Relaxed crystal structures

La2ZnNiO6 (R-3), relaxed in r2SCAN+U:
{"group": "R-3", "cell": {"a": 5.503, "c": 13.16}, "sites": [["La", "6c", 0, 0, 0.2508], ["Zn", "3a", 0, 0, 0], ["Ni", "3b", 0, 0, 0.5], ["O", "18f", 0.0155, 0.4517, 0.2478]]}

La2MgNiO6 (R-3), relaxed in r2SCAN+U:
{"group": "R-3", "cell": {"a": 5.475, "c": 13.177}, "sites": [["La", "6c", 0, 0, 0.2507], ["Mg", "3a", 0, 0, 0], ["Ni", "3b", 0, 0, 0.5], ["O", "18f", 0.0152, 0.4569, 0.2475]]}

ZnNiGe2O6 (C2/c), relaxed in r2SCAN+U:
{"group": "C2/c", "cell": {"a": 9.676, "b": 8.964, "c": 5.169, "beta": 102.2}, "sites": [["Zn", "4e", 0, 0.2343, 0.25], ["Ni", "4e", 0, 0.5912, 0.25], ["Ge", "8f", 0.1994, 0.0938, 0.7846], ["O", "8f", 0.1159, 0.4119, 0.1317], ["O", "8f", 0.1172, 0.2458, 0.6161], ["O", "8f", 0.1396, 0.0678, 0.0873]]}

La2ZnNiO6 (P21/c), relaxed in r2SCAN+U:
{"group": "P2_1/n", "cell": {"a": 5.517, "b": 5.43, "c": 7.685, "beta": 90.4}, "sites": [["La", "4e", 0.9962, 0.0095, 0.2508], ["Zn", "2c", 0, 0.5, 0], ["Ni", "2b", 0.5, 0, 0], ["O", "4e", 0.065, 0.4974, 0.2601], ["O", "4e", 0.7281, 0.2523, 0.0351], ["O", "4e", 0.2514, 0.2313, 0.9646]]}
